Relaxed point defects in SrLaSbSe4 (Pnma)

Each is one defect in a periodic cell, named by the atoms that it adds and removes. Nearby atoms may have rearranged, and its site needn't be the most stable one. Unless it was free, the lattice is the bulk crystal's, which may come from another functional.

Sr in place of one Se atom (La12Sb12Se47Sr13, charge -4), loosely relaxed in r2SCAN+rVV10:
84
Lattice="12.0948 0 0 0 12.778 0 0 0 15.2621" pbc="T T T"
Se 1.939 3.332 0.339
Se 1.947 11.574 0.332
Se 2.032 7.459 0.358
La 7.476 1.052 1.453
Se 5.366 3.179 1.46
La 7.418 5.298 1.537
Se 5.378 7.451 1.549
La 7.424 9.592 1.532
Se 5.368 11.713 1.451
Sb 11.408 3.154 1.613
Sb 11.413 11.745 1.612
Sb 11.418 7.449 1.719
Sr 3.138 1.063 2.186
Sr 3.187 5.327 2.328
Sr 3.19 9.584 2.335
Se 8.983 3.166 3.025
Se 8.983 7.44 3.023
Se 8.986 11.724 3.024
Se 0.146 1.067 3.245
Se 0.098 5.333 3.277
Se 0.1 9.569 3.276
Se 5.981 1.1 4.172
Se 6.174 5.303 4.461
Se 6.193 9.608 4.458
Se 2.878 3.181 4.624
Se 2.926 7.455 4.645
Se 2.876 11.746 4.625
Sr 9.332 1.05 5.273
Sr 9.301 5.305 5.29
Sr 9.335 9.569 5.269
Sb 5.298 11.812 5.741
Sb 5.233 3.227 5.843
Sb 5.181 7.478 6.088
La 1.359 5.338 6.169
Se 11.416 7.457 6.219
La 1.378 9.57 6.178
La 1.36 1.075 6.253
Se 11.419 3.198 6.296
Se 11.452 11.715 6.29
Se 8.17 3.189 7.419
Se 8.133 7.423 7.371
Se 8.273 11.571 7.432
Se 3.973 5.385 7.69
Se 3.952 9.455 7.739
Sb 6.656 0.947 7.769
Se 3.751 1.135 8.033
Se 0.608 5.377 9.044
Se 0.547 1.072 9.131
La 10.6 7.452 9.116
Se 0.608 9.529 9.059
La 10.635 3.183 9.281
Sb 6.75 5.436 9.326
Sb 6.755 9.477 9.304
La 10.665 11.718 9.292
Sr 2.747 7.457 9.971
Sr 2.567 3.257 10.122
Sr 2.595 11.675 10.092
Se 9.035 5.351 10.699
Se 9.036 9.548 10.694
Se 9.176 1.067 10.805
Se 5.826 7.46 10.803
Sr 6.151 1.093 10.887
Se 5.483 3.848 10.903
Se 5.512 11.106 10.861
Se 11.909 3.33 12.103
Se 11.809 7.458 12.073
Se 11.917 11.593 12.114
Sb 3.028 1.063 12.363
Se 2.964 5.455 12.385
Se 2.977 9.465 12.368
Sr 9.027 3.187 13.107
Sr 8.844 7.456 13.066
Sr 9.02 11.721 13.094
Sb 0.616 5.313 13.588
Sb 0.629 9.609 13.587
La 4.517 11.656 13.846
Se 6.766 1.072 13.854
La 4.512 3.263 13.86
Se 6.709 5.371 13.914
La 4.591 7.461 13.947
Se 6.713 9.55 13.904
Se 10.133 1.062 15.234
Se 10.005 5.306 15.222
Se 10.018 9.604 15.22

Sr in place of one Se atom (La12Sb12Se47Sr13, charge +3, atomic moments summing to 0.5 μB), loosely relaxed in r2SCAN+rVV10:
84
Lattice="12.0948 0 0 0 12.778 0 0 0 15.2621" pbc="T T T"
Se 1.949 3.342 0.106
Se 1.977 7.458 0.109
Se 1.941 11.573 0.103
La 7.61 1.063 1.189
La 7.383 5.316 1.511
Se 5.329 7.453 1.488
La 7.385 9.607 1.505
Se 5.353 3.006 1.573
Sb 11.252 7.466 1.615
Se 5.352 11.898 1.563
Sb 11.262 3.271 1.682
Sb 11.256 11.689 1.678
Sr 2.673 1.068 1.926
Sr 3.164 5.294 2.313
Sr 3.157 9.6 2.283
Se 8.867 3.139 3.02
Se 8.958 7.457 2.982
Se 8.861 11.792 3.039
Se 0.083 5.327 3.204
Se 0.077 9.596 3.194
Se 12.079 1.079 3.261
Sr 5.235 1.061 4.189
Se 6.288 5.394 4.538
Se 6.283 9.443 4.496
Se 2.993 11.777 4.541
Se 3.041 3.143 4.611
Se 3.001 7.459 4.627
Sr 9.524 1.094 5.286
Sr 9.381 5.34 5.302
Sr 9.361 9.562 5.298
Sb 5.312 7.37 6.013
La 1.456 5.313 6.135
La 1.42 9.629 6.066
La 1.496 1.072 6.15
Se 11.49 3.204 6.227
Se 11.49 7.464 6.183
Sb 5.512 11.312 6.202
Se 11.444 11.724 6.241
Sb 5.612 3.434 6.294
Se 8.124 3.194 7.43
Se 8.009 11.626 7.407
Se 8.128 7.455 7.538
Se 4.173 1.082 7.714
Se 4.091 9.798 7.729
Se 3.991 5.456 7.829
Se 0.74 1.066 9.05
Se 0.713 5.3 9.047
Se 0.806 9.59 8.994
La 10.755 3.183 9.116
La 10.773 7.449 9.075
La 10.786 11.71 9.129
Sb 6.886 5.382 9.35
Sb 6.785 1.05 9.373
Sb 6.929 9.503 9.365
Sr 2.89 3.186 9.916
Sr 2.878 11.771 9.964
Sr 2.752 7.42 10.07
Se 9.192 1.046 10.601
Se 9.196 5.351 10.648
Se 9.226 9.561 10.657
Se 5.933 3.207 10.85
Se 5.919 7.442 10.871
Se 5.937 11.687 10.863
Se 11.931 3.189 12.035
Se 11.938 7.449 12.016
Se 11.946 11.711 12.027
Se 3.116 1.082 12.277
Se 3.102 5.306 12.293
Se 3.108 9.593 12.283
Sr 8.85 3.201 12.894
Sr 8.854 11.708 12.906
Sr 8.854 7.451 12.997
Sb 0.697 1.062 13.478
Sb 0.749 5.351 13.581
Sb 0.762 9.529 13.583
Se 6.696 1.069 13.709
La 4.623 3.186 13.839
La 4.629 7.452 13.846
La 4.622 11.729 13.83
Se 6.682 5.294 13.891
Se 6.679 9.614 13.888
Se 10.132 1.056 14.981
Se 10.012 5.321 15.164
Se 10.016 9.595 15.167

Sr in place of one Se atom (La12Sb12Se47Sr13, charge +1, atomic moments summing to 0.5 μB), loosely relaxed in r2SCAN+rVV10:
84
Lattice="12.0948 0 0 0 12.778 0 0 0 15.2621" pbc="T T T"
Se 1.984 3.346 0.094
Se 1.994 7.463 0.12
Se 1.975 11.578 0.1
La 7.613 1.066 1.178
Se 5.359 3.019 1.512
La 7.376 5.317 1.539
Se 5.324 7.455 1.486
La 7.376 9.604 1.531
Se 5.356 11.889 1.508
Sb 11.262 7.471 1.624
Sb 11.25 3.273 1.675
Sb 11.249 11.689 1.689
Sr 2.653 1.077 1.947
Sr 3.189 5.278 2.345
Sr 3.181 9.617 2.322
Se 8.888 3.134 3.013
Se 8.977 7.458 2.992
Se 8.879 11.794 3.028
Se 0.091 5.328 3.198
Se 0.086 9.598 3.2
Se 12.06 1.073 3.26
Sr 5.242 1.047 4.057
Se 6.311 5.367 4.538
Se 6.319 9.49 4.506
Se 3.07 3.13 4.614
Se 2.98 7.459 4.609
Se 3.041 11.756 4.588
Sr 9.385 5.331 5.31
Sr 9.382 9.574 5.306
Sr 9.44 1.094 5.358
Sb 5.237 7.384 6.089
La 1.531 1.065 6.15
Se 11.52 3.193 6.215
Sb 5.828 3.296 6.194
La 1.484 5.313 6.168
Se 11.489 7.456 6.204
La 1.469 9.609 6.162
Sb 5.695 11.452 6.167
Se 11.49 11.731 6.215
Se 8.227 3.189 7.501
Se 8.101 7.452 7.525
Se 8.146 11.689 7.453
Se 4.169 1.049 7.764
Se 3.914 5.596 7.873
Se 3.968 9.516 7.857
Se 0.755 1.066 9.056
La 10.778 3.175 9.126
Se 0.674 5.306 9.079
La 10.729 7.445 9.091
Se 0.672 9.602 9.063
La 10.761 11.731 9.113
Sb 6.845 5.351 9.283
Sb 6.852 9.486 9.322
Sb 6.776 1.045 9.353
Sr 2.934 3.211 9.835
Sr 2.901 11.725 9.879
Sr 2.758 7.484 9.987
Se 9.181 1.058 10.632
Se 9.152 5.339 10.634
Se 9.172 9.567 10.64
Se 5.929 3.207 10.839
Se 5.927 11.686 10.849
Se 5.939 7.427 10.868
Se 11.893 7.458 12.048
Se 11.913 3.197 12.065
Se 11.918 11.714 12.056
Se 3.099 1.084 12.235
Se 3.083 5.327 12.265
Se 3.085 9.602 12.28
Sr 8.835 3.216 12.889
Sr 8.833 11.7 12.893
Sr 8.816 7.455 12.969
Sb 0.705 1.063 13.478
Sb 0.752 5.37 13.579
Sb 0.75 9.537 13.592
Se 6.689 1.077 13.696
La 4.608 3.199 13.801
La 4.612 7.458 13.832
La 4.613 11.734 13.8
Se 6.667 5.304 13.901
Se 6.661 9.612 13.893
Se 10.118 1.063 14.974
Se 9.986 5.319 15.167
Se 9.987 9.589 15.166

Sr in place of one Se atom (La12Sb12Se47Sr13, charge -1, atomic moments summing to 0.5 μB), loosely relaxed in r2SCAN+rVV10:
84
Lattice="12.0948 0 0 0 12.778 0 0 0 15.2621" pbc="T T T"
Se 2.112 11.786 0.126
Se 2.042 3.171 0.152
Se 2.092 7.481 0.185
Se 5.372 7.431 1.333
La 7.48 9.54 1.351
Se 5.416 11.695 1.386
La 7.447 1.066 1.476
Se 5.366 3.168 1.457
La 7.428 5.323 1.485
Sb 11.348 11.719 1.544
Sb 11.295 3.241 1.629
Sb 11.402 7.435 1.638
Sr 3.279 5.351 2.331
Sr 3.269 0.994 2.386
Sr 3.269 9.623 2.395
Se 9.064 7.411 2.907
Se 9.062 11.694 2.868
Se 8.995 3.204 3.006
Se 0.118 1.054 3.085
Se 0.186 5.331 3.159
Se 0.156 9.605 3.158
Se 6.098 9.24 4.014
Se 6.173 5.337 4.371
Se 6.182 0.998 4.5
Se 2.813 3.218 4.545
Se 2.888 7.444 4.642
Se 2.939 11.774 4.835
Sr 9.448 9.518 5.074
Sr 9.197 1.043 5.326
Sr 9.157 5.363 5.344
Sb 6.753 11.353 5.468
Sb 5.342 7.302 5.776
La 1.219 1.101 5.922
Se 11.288 3.236 6.226
La 1.345 5.314 6.153
Se 11.432 7.451 6.175
La 1.4 9.642 6.196
Se 11.295 11.704 6.251
Sb 4.7 2.835 6.392
Se 8.063 7.542 7.372
Sr 4.684 12.389 7.423
Se 8.092 3.26 7.66
Se 3.964 5.196 7.743
Se 8.093 12.24 7.872
Se 3.78 9.612 8.06
Se 0.96 1.043 8.891
La 10.555 7.484 9.044
Se 0.606 5.376 9.062
Se 0.489 9.556 9.084
La 10.735 3.178 9.183
Sb 6.797 5.416 9.248
La 10.68 11.806 9.21
Sb 6.772 1.453 9.304
Sb 6.613 9.671 9.34
Sr 2.762 3.306 9.998
Sr 2.69 7.48 9.997
Sr 2.427 11.545 10.337
Se 9.106 5.365 10.638
Se 9.032 9.646 10.614
Se 5.575 11.787 10.664
Se 9.339 1.151 10.82
Se 5.806 7.548 10.785
Se 5.774 3.511 10.885
Se 12.001 3.272 12.103
Se 11.946 7.478 12.092
Se 11.951 11.692 12.154
Se 3.102 1.13 12.275
Se 3.079 5.362 12.307
Se 3.072 9.519 12.383
Sr 8.879 7.492 12.934
Sr 8.924 3.243 13.003
Sr 8.928 11.759 12.982
Sb 0.768 5.377 13.649
Sb 0.819 1.133 13.701
Sb 0.744 9.543 13.7
Se 6.726 9.628 13.73
Se 6.737 1.1 13.795
La 4.674 3.236 13.816
Se 6.755 5.354 13.835
La 4.681 7.457 13.782
La 4.671 11.743 13.756
Se 10.072 9.566 15.045
Se 10.077 1.111 15.115
Se 10.055 5.333 15.122

Sr in place of one Se atom (La12Sb12Se47Sr13, charge -3, atomic moments summing to 0.5 μB), loosely relaxed in r2SCAN+rVV10:
84
Lattice="12.0948 0 0 0 12.778 0 0 0 15.2621" pbc="T T T"
Se 1.957 3.321 0.296
Se 2.028 7.458 0.346
Se 1.969 11.584 0.29
La 7.46 1.053 1.448
Se 5.37 3.19 1.475
La 7.427 5.31 1.541
La 7.429 9.581 1.536
Se 5.372 11.704 1.472
Sb 11.383 3.16 1.616
Se 5.372 7.449 1.551
Sb 11.385 11.744 1.619
Sb 11.413 7.451 1.707
Sr 3.135 1.064 2.198
Sr 3.177 5.327 2.328
Sr 3.181 9.582 2.332
Se 8.985 3.166 3.02
Se 8.989 7.443 3.03
Se 8.989 11.725 3.02
Se 0.138 1.068 3.238
Se 0.098 5.326 3.262
Se 0.098 9.581 3.262
Se 5.987 1.095 4.166
Se 6.177 5.311 4.464
Se 6.192 9.606 4.462
Se 2.88 3.182 4.624
Se 2.918 7.456 4.647
Se 2.88 11.742 4.623
Sr 9.328 1.053 5.273
Sr 9.296 5.308 5.297
Sr 9.325 9.573 5.279
Sb 5.292 11.797 5.741
Sb 5.238 3.226 5.829
Sb 5.176 7.478 6.082
La 1.352 5.338 6.167
Se 11.398 7.456 6.222
La 1.369 9.572 6.174
La 1.367 1.072 6.252
Se 11.424 3.194 6.291
Se 11.449 11.719 6.287
Se 8.185 3.218 7.428
Se 8.093 7.428 7.426
Se 8.259 11.571 7.438
Sb 6.667 0.975 7.736
Se 3.976 5.378 7.694
Se 3.958 9.474 7.735
Se 3.765 1.119 8.046
Se 0.602 5.386 9.04
Se 0.56 1.069 9.127
La 10.593 7.451 9.129
Se 0.601 9.519 9.051
La 10.648 3.185 9.276
Sb 6.749 5.423 9.335
Sb 6.754 9.484 9.317
La 10.668 11.716 9.282
Sr 2.749 7.457 9.968
Sr 2.58 3.291 10.073
Sr 2.598 11.634 10.051
Se 9.039 5.343 10.708
Se 9.04 9.557 10.707
Sr 6.204 1.08 10.834
Se 9.19 1.065 10.808
Se 5.828 7.454 10.809
Se 5.484 3.816 10.939
Se 5.503 11.113 10.909
Se 11.953 3.293 12.108
Se 11.817 7.458 12.072
Se 11.964 11.629 12.116
Sb 2.953 1.064 12.384
Se 2.969 5.456 12.381
Se 2.98 9.464 12.371
Sr 9.037 3.187 13.099
Sr 8.856 7.454 13.064
Sr 9.038 11.722 13.092
Sb 0.625 5.309 13.587
Sb 0.638 9.613 13.59
Se 6.674 1.071 13.819
La 4.526 3.327 13.905
Se 6.718 5.379 13.925
La 4.592 7.458 13.948
Se 6.721 9.537 13.915
La 4.535 11.593 13.896
Se 10.089 1.064 15.218
Se 10.009 5.307 15.217
Se 10.017 9.602 15.218

Sr in place of one Sb atom (La12Sb11Se48Sr13, charge -1), relaxed in r2SCAN+rVV10:
84
Lattice="12.0948 0 0 0 12.778 0 0 0 15.2621" pbc="T T T"
Se 2.045 3.24 0.204
Se 2.055 7.453 0.177
Se 2.047 11.648 0.192
Se 5.393 3.187 1.42
Se 5.397 7.451 1.443
Se 5.389 11.714 1.421
La 7.451 1.057 1.483
La 7.448 5.32 1.48
La 7.446 9.583 1.478
Sb 11.344 7.453 1.64
Sb 11.342 3.217 1.682
Sb 11.338 11.691 1.686
Sr 3.23 1.062 2.282
Sr 3.218 5.318 2.266
Sr 3.218 9.581 2.266
Se 9.002 3.193 3.025
Se 9.01 7.453 3.003
Se 9.004 11.706 3.027
Se 0.169 1.063 3.197
Se 0.153 5.338 3.204
Se 0.153 9.573 3.201
Se 6.221 1.066 4.449
Se 6.221 5.324 4.447
Se 6.221 9.587 4.447
Se 2.963 3.184 4.619
Se 2.966 7.453 4.609
Se 2.966 11.718 4.618
Sr 9.282 5.32 5.334
Sr 9.28 9.578 5.338
Sr 9.28 1.061 5.354
Sb 5.286 3.192 5.975
Sb 5.288 7.451 5.97
Sb 5.287 11.709 5.976
La 1.411 5.325 6.138
La 1.411 9.582 6.14
La 1.409 1.061 6.166
Se 11.437 3.193 6.212
Se 11.436 7.454 6.179
Se 11.435 11.713 6.216
Se 8.088 3.178 7.501
Se 8.098 7.444 7.457
Se 8.091 11.717 7.504
Se 4.008 5.322 7.745
Se 4.006 9.593 7.748
Se 4.025 1.07 7.763
Se 0.687 5.341 9.023
Se 0.683 9.559 9.028
Se 0.663 1.064 9.073
La 10.703 3.222 9.129
La 10.697 7.448 9.077
La 10.706 11.688 9.135
Sb 6.824 1.064 9.298
Sb 6.808 5.332 9.279
Sb 6.809 9.574 9.28
Sr 2.83 7.453 9.909
Sr 2.821 3.177 9.96
Sr 2.816 11.73 9.962
Se 9.153 1.064 10.65
Se 9.112 5.353 10.619
Se 9.116 9.551 10.618
Se 5.912 3.226 10.805
Se 5.871 7.45 10.813
Se 5.912 11.672 10.806
Se 11.862 3.35 12.017
Se 11.91 7.448 12.047
Se 11.866 11.552 12.02
Se 3.24 1.062 12.193
Se 3.092 5.331 12.246
Se 3.093 9.571 12.246
Sr 8.861 3.216 12.955
Sr 8.853 7.453 12.967
Sr 8.863 11.689 12.955
Sb 0.724 5.326 13.539
Sb 0.735 9.581 13.551
Sr 0.69 1.062 13.771
Se 6.747 1.064 13.84
La 4.637 3.165 13.765
Se 6.707 5.326 13.836
La 4.627 7.452 13.809
Se 6.707 9.58 13.834
La 4.638 11.737 13.765
Se 10.056 5.327 15.139
Se 10.057 9.579 15.137
Se 10.039 1.071 15.161

La in place of one Se atom (La13Sb12Se47Sr12, charge +1), loosely relaxed in r2SCAN+rVV10:
84
Lattice="12.0948 0 0 0 12.778 0 0 0 15.2621" pbc="T T T"
Se 2 3.293 0.097
Se 1.992 7.479 0.084
Se 1.893 11.703 0.216
La 7.549 1.175 1.284
Se 5.369 3.156 1.44
Se 5.333 7.479 1.427
La 7.402 5.368 1.462
La 7.429 9.604 1.531
Se 5.363 11.886 1.547
Sb 11.329 3.307 1.607
Sb 11.304 7.457 1.598
Sb 11.411 11.738 1.586
Sr 3.01 1.156 2.186
Sr 3.215 5.325 2.286
Sr 3.171 9.609 2.31
Se 8.977 3.26 2.94
Se 9.019 7.458 2.962
Se 8.841 11.869 3.024
Se 0.086 1.134 3.16
Se 0.152 5.35 3.16
Se 0.09 9.619 3.154
Se 6.259 5.244 4.432
Se 6.319 9.375 4.402
Se 3.015 11.769 4.534
Se 3.051 3.189 4.589
Se 2.964 7.454 4.576
La 5.981 12.229 4.624
Sr 9.607 1.236 5.151
Sr 9.301 5.375 5.329
Sr 9.328 9.616 5.257
Sb 5.573 2.964 5.665
Sb 5.244 7.265 6.031
La 1.518 1.074 6.07
La 1.393 9.625 6.07
Se 11.493 11.774 6.12
Se 11.53 3.274 6.191
La 1.499 5.366 6.168
Se 11.447 7.476 6.17
Se 8.149 12.066 7.012
Se 8.102 3.21 7.518
Se 8.04 7.45 7.498
Sb 5.423 11.299 7.517
Se 4.15 0.911 7.737
Se 4 5.48 7.867
Se 3.754 9.26 7.861
Se 0.733 1.095 8.98
Se 0.576 9.653 9.003
La 10.685 11.802 8.977
La 10.727 3.232 9.075
Se 0.658 5.348 9.052
La 10.667 7.48 9.059
Sb 6.842 5.348 9.188
Sb 6.832 1.22 9.371
Sb 6.688 9.584 9.643
Sr 2.842 3.226 9.915
Sr 2.74 11.707 10.019
Sr 2.686 7.44 10.053
Se 9.188 1.098 10.627
Se 9.149 5.355 10.606
Se 9.17 9.67 10.604
Se 5.897 3.244 10.818
Se 5.879 7.344 10.933
Se 5.911 11.776 11.034
Se 11.945 3.208 12.023
Se 11.92 7.482 12.035
Se 11.935 11.754 11.994
Se 3.093 1.082 12.269
Se 3.086 5.315 12.274
Se 3.087 9.621 12.311
Sr 8.868 3.243 12.907
Sr 8.825 7.494 12.927
Sr 8.859 11.741 12.94
Sb 0.692 1.095 13.504
Sb 0.765 5.338 13.613
Sb 0.711 9.55 13.571
Se 6.692 1.088 13.761
La 4.635 3.22 13.806
Se 6.713 5.322 13.845
La 4.639 7.46 13.806
Se 6.674 9.64 13.898
La 4.605 11.747 13.852
Se 10.092 1.097 15.008
Se 10.041 5.372 15.094
Se 10.044 9.629 15.121

La in place of one Se atom (La13Sb12Se47Sr12, charge +3), loosely relaxed in r2SCAN+rVV10:
84
Lattice="12.0948 0 0 0 12.778 0 0 0 15.2621" pbc="T T T"
Se 1.961 3.38 0.1
Se 1.973 7.45 0.101
Se 1.967 11.523 0.082
La 7.634 1.066 1.181
Se 5.322 7.451 1.478
La 7.382 9.614 1.514
Se 5.329 2.962 1.63
La 7.371 5.316 1.552
Sb 11.248 7.451 1.613
Se 5.356 11.949 1.605
Sb 11.249 3.279 1.688
Sb 11.248 11.678 1.68
Sr 2.596 1.046 1.858
Sr 3.155 5.298 2.324
Sr 3.175 9.605 2.286
Se 8.865 3.136 3.027
Se 8.962 7.456 2.983
Se 8.873 11.791 3.029
Se 0.073 5.331 3.21
Se 0.084 9.596 3.196
Se 12.052 1.084 3.261
La 5.072 1.176 4.261
Se 6.299 9.443 4.456
Se 2.96 11.843 4.47
Se 3 3.136 4.581
Se 6.295 5.342 4.582
Se 2.985 7.469 4.602
Sr 9.514 1.093 5.283
Sr 9.393 5.337 5.309
Sr 9.364 9.55 5.284
Sb 5.267 7.308 6.045
La 1.464 1.078 6.147
La 1.438 9.644 6.055
Sb 5.619 11.339 6.108
Se 11.523 3.217 6.227
La 1.473 5.338 6.168
Se 11.5 7.475 6.199
Se 11.434 11.72 6.25
Sb 5.84 3.331 6.428
Se 8.284 3.017 7.429
Se 7.994 11.593 7.388
Se 8.116 7.439 7.535
Se 4.192 1.081 7.6
Se 4.142 9.911 7.649
Se 3.881 5.745 7.881
Se 0.826 9.598 8.981
Se 0.784 1.062 9.055
La 10.788 3.167 9.135
Se 0.687 5.29 9.082
La 10.761 7.439 9.091
La 10.821 11.708 9.142
Sb 6.827 5.378 9.308
Sb 6.922 9.487 9.348
Sb 6.811 1.031 9.394
Sr 2.951 3.221 9.836
Sr 2.916 11.769 9.937
Sr 2.695 7.444 10.116
Se 9.192 1.024 10.622
Se 9.153 5.332 10.62
Se 9.22 9.57 10.645
Se 5.936 3.191 10.845
Se 5.924 7.414 10.858
Se 5.948 11.669 10.877
Se 11.921 7.449 12.021
Se 11.94 11.711 12.041
Se 11.911 3.174 12.061
Se 3.113 1.09 12.253
Se 3.102 5.287 12.278
Se 3.113 9.606 12.281
Sr 8.837 3.205 12.902
Sr 8.851 11.694 12.926
Sr 8.84 7.438 12.982
Sb 0.694 1.059 13.466
Sb 0.76 5.35 13.583
Sb 0.768 9.518 13.592
Se 6.686 1.071 13.713
La 4.608 3.18 13.838
La 4.617 7.444 13.835
La 4.621 11.729 13.829
Se 6.667 5.28 13.923
Se 6.667 9.603 13.893
Se 10.141 1.057 14.981
Se 10 5.332 15.174
Se 10.014 9.596 15.165

La in place of one Se atom (La13Sb12Se47Sr12, charge +5), loosely relaxed in r2SCAN+rVV10:
84
Lattice="12.0948 0 0 0 12.778 0 0 0 15.2621" pbc="T T T"
Se 1.931 3.396 0.101
Se 1.963 7.456 0.103
Se 1.931 11.517 0.101
La 7.632 1.058 1.208
La 7.393 5.309 1.496
Se 5.327 7.454 1.481
La 7.392 9.6 1.494
Sb 11.246 7.46 1.599
Se 5.339 2.962 1.682
Sb 11.248 3.261 1.689
Sb 11.248 11.661 1.69
Se 5.342 11.937 1.682
Sr 2.562 1.066 1.84
Sr 3.145 5.318 2.288
Sr 3.141 9.589 2.286
Se 8.84 3.14 3.043
Se 8.955 7.456 2.958
Se 8.844 11.764 3.047
Se 0.07 5.329 3.207
Se 0.069 9.586 3.207
Se 12.028 1.069 3.277
La 5.025 1.066 4.322
Se 2.918 3.071 4.468
Se 6.278 5.51 4.511
Se 6.284 9.406 4.516
Se 2.921 11.836 4.466
Se 3.002 7.455 4.673
Sr 9.509 1.063 5.253
Sr 9.388 5.369 5.275
Sr 9.389 9.536 5.277
La 1.418 5.259 6.049
Sb 5.342 7.457 6.003
La 1.42 9.647 6.049
La 1.427 1.064 6.145
Sb 5.607 3.558 6.215
Se 11.519 7.457 6.186
Sb 5.609 11.355 6.217
Se 11.41 3.195 6.273
Se 11.413 11.715 6.275
Se 7.986 11.631 7.348
Se 7.979 3.274 7.351
Se 4.235 1.069 7.512
Se 8.144 7.444 7.551
Se 4.113 5.007 7.702
Se 4.109 9.91 7.704
Se 0.798 1.066 9.047
Se 0.856 5.32 8.98
Se 0.853 9.589 8.979
La 10.807 7.453 9.077
La 10.839 3.205 9.168
La 10.837 11.708 9.168
Sb 6.776 1.067 9.415
Sb 6.932 5.405 9.373
Sb 6.929 9.508 9.378
Sr 2.893 3.149 10.001
Sr 2.89 11.762 10.005
Sr 2.727 7.458 10.16
Se 9.2 1.067 10.562
Se 9.233 5.344 10.649
Se 9.232 9.566 10.646
Se 5.884 7.455 10.832
Se 5.952 3.196 10.882
Se 5.954 11.705 10.883
Se 11.955 3.186 12.04
Se 11.964 7.454 11.987
Se 11.955 11.72 12.04
Se 3.134 1.067 12.322
Se 3.128 5.296 12.302
Se 3.129 9.614 12.305
Sr 8.859 3.191 12.917
Sr 8.858 11.721 12.915
Sr 8.888 7.457 13.004
Sb 0.689 1.06 13.483
Sb 0.769 5.373 13.594
Sb 0.77 9.526 13.594
Se 6.69 1.066 13.742
La 4.634 7.454 13.846
La 4.628 3.185 13.88
Se 6.689 5.294 13.888
Se 6.687 9.616 13.886
La 4.628 11.726 13.882
Se 10.149 1.067 14.993
Se 10.038 5.32 15.159
Se 10.036 9.59 15.161

La in place of one Se atom (La13Sb12Se47Sr12, charge -1), loosely relaxed in r2SCAN+rVV10:
84
Lattice="12.0948 0 0 0 12.778 0 0 0 15.2621" pbc="T T T"
Se 1.933 3.307 0.276
Se 1.94 7.456 0.34
Se 1.94 11.587 0.26
La 7.444 1.063 1.424
Sb 11.356 3.209 1.531
Sb 11.35 11.711 1.53
Se 5.346 3.118 1.597
La 7.368 5.318 1.554
Se 5.31 7.452 1.574
La 7.366 9.588 1.551
Se 5.346 11.785 1.595
Sb 11.392 7.461 1.658
Sr 3.066 1.061 2.178
Sr 3.134 5.315 2.347
Sr 3.138 9.587 2.347
Se 8.972 3.206 2.943
Se 8.975 11.697 2.938
Se 8.941 7.452 2.991
Se 0.192 1.061 3.159
Se 0.072 5.325 3.226
Se 0.073 9.587 3.225
Se 6.148 5.335 4.533
Se 6.152 9.575 4.532
Se 2.978 3.156 4.703
Se 2.882 7.451 4.659
Se 2.979 11.745 4.706
Sr 9.774 1.06 4.873
Se 6.58 1.059 4.999
Sr 9.325 5.331 5.213
Sr 9.335 9.571 5.205
Sb 5.227 3.372 6.141
Sb 5.18 7.45 6.062
Sb 5.233 11.528 6.138
La 1.334 5.334 6.158
Se 11.313 7.45 6.244
La 1.335 9.561 6.163
La 1.42 1.061 6.26
Se 11.423 3.2 6.255
Se 11.427 11.701 6.256
Sb 7.929 1.059 7.509
Se 8.047 3.818 7.569
Se 7.897 7.438 7.627
Se 8.05 11.078 7.556
Se 3.914 5.389 7.812
Se 3.905 9.519 7.815
Se 3.91 1.077 7.98
Se 0.549 5.391 9.03
Se 0.544 9.506 9.036
Se 0.534 1.056 9.09
La 10.618 3.213 9.18
La 10.532 7.446 9.162
La 10.617 11.684 9.181
Sb 6.7 5.478 9.457
Sb 6.698 9.422 9.451
La 6.042 1.062 10.054
Sr 2.523 3.305 10.063
Sr 2.649 7.453 10.074
Sr 2.523 11.597 10.063
Se 8.977 1.059 10.553
Se 9.02 5.334 10.774
Se 9.02 9.552 10.772
Se 5.478 3.614 11.045
Se 5.706 7.453 11.035
Se 5.482 11.283 11.035
Se 11.911 3.212 12.06
Se 11.793 7.454 12.073
Se 11.931 11.708 12.067
Sb 2.937 1.064 12.338
Se 2.942 5.399 12.389
Se 2.948 9.509 12.389
Sr 8.899 3.172 13.045
Sr 8.911 11.731 13.041
Sr 8.787 7.448 13.092
Sb 0.575 5.263 13.549
Sb 0.593 9.66 13.567
Se 6.592 1.064 13.72
La 4.496 3.286 13.97
Se 6.635 5.347 13.972
La 4.511 7.454 13.967
Se 6.644 9.556 13.969
La 4.51 11.624 13.96
Se 10.022 1.06 15.156
Se 9.962 5.278 15.186
Se 9.967 9.619 15.185
